Relaxed structures: Be2CuGaTe4

In Be2CuGaTe4, one Cu atom in 4 was replaced by Zn or Pd. All runs used one cell of 32 atoms, in which the atoms and the lattice relaxed.

Zn substituting for Cu in Be2CuGaTe4 (I-42m), 1 in 4, relaxed in r2SCAN (VASP):
{"group": "I-4m2", "cell": {"a": 8.289, "c": 23.575}, "sites": [["Be", "16j", 0.2465, 0.25, 0.3736], ["Cu", "2b", 0, 0, 0.5], ["Cu", "2c", 0, 0.5, 0.25], ["Cu", "2d", 0, 0.5, 0.75], ["Ga", "4e", 0, 0, 0.2498], ["Ga", "4f", 0, 0.5, 0.0032], ["Te", "8i", 0, 0.2392, 0.4321], ["Te", "8i", 0, 0.249, 0.9312], ["Te", "8i", 0, 0.2577, 0.6835], ["Te", "8i", 0, 0.2578, 0.1833], ["Zn", "2a", 0, 0, 0]]}

Zn substituting for Cu in Be2CuGaTe4 (I-42m), 1 in 4, relaxed in PBEsol (VASP):
{"group": "I-4m2", "cell": {"a": 8.223, "c": 23.402}, "sites": [["Be", "16j", 0.2469, 0.25, 0.3737], ["Cu", "2b", 0, 0, 0.5], ["Cu", "2c", 0, 0.5, 0.25], ["Cu", "2d", 0, 0.5, 0.75], ["Ga", "4e", 0, 0, 0.2499], ["Ga", "4f", 0, 0.5, 0.0033], ["Te", "8i", 0, 0.2378, 0.4318], ["Te", "8i", 0, 0.2488, 0.9307], ["Te", "8i", 0, 0.259, 0.6832], ["Te", "8i", 0, 0.259, 0.183], ["Zn", "2a", 0, 0, 0]]}

Pd substituting for Cu in Be2CuGaTe4 (I-42m), 1 in 4, spin-polarized, relaxed in r2SCAN (VASP):
{"group": "I-4m2", "cell": {"a": 8.247, "c": 23.572}, "sites": [["Be", "16j", 0.2483, 0.249, 0.3744], ["Cu", "2b", 0, 0, 0.5], ["Cu", "2c", 0, 0.5, 0.25], ["Cu", "2d", 0, 0.5, 0.75], ["Ga", "4e", 0, 0, 0.2489], ["Ga", "4f", 0, 0.5, 0.5001], ["Pd", "2a", 0, 0, 0], ["Te", "8i", 0, 0.2441, 0.4336], ["Te", "8i", 0, 0.2485, 0.931], ["Te", "8i", 0, 0.2541, 0.6843], ["Te", "8i", 0, 0.2566, 0.1831]]}

Pd substituting for Cu in Be2CuGaTe4 (I-42m), 1 in 4, spin-polarized, relaxed in PBEsol (VASP):
{"group": "I-4m2", "cell": {"a": 8.18, "c": 23.412}, "sites": [["Be", "16j", 0.2482, 0.249, 0.3744], ["Cu", "2b", 0, 0, 0.5], ["Cu", "2c", 0, 0.5, 0.25], ["Cu", "2d", 0, 0.5, 0.75], ["Ga", "4e", 0, 0, 0.2489], ["Ga", "4f", 0, 0.5, 0.5001], ["Pd", "2a", 0, 0, 0], ["Te", "8i", 0, 0.2428, 0.4333], ["Te", "8i", 0, 0.247, 0.9308], ["Te", "8i", 0, 0.2555, 0.684], ["Te", "8i", 0, 0.258, 0.1828]]}
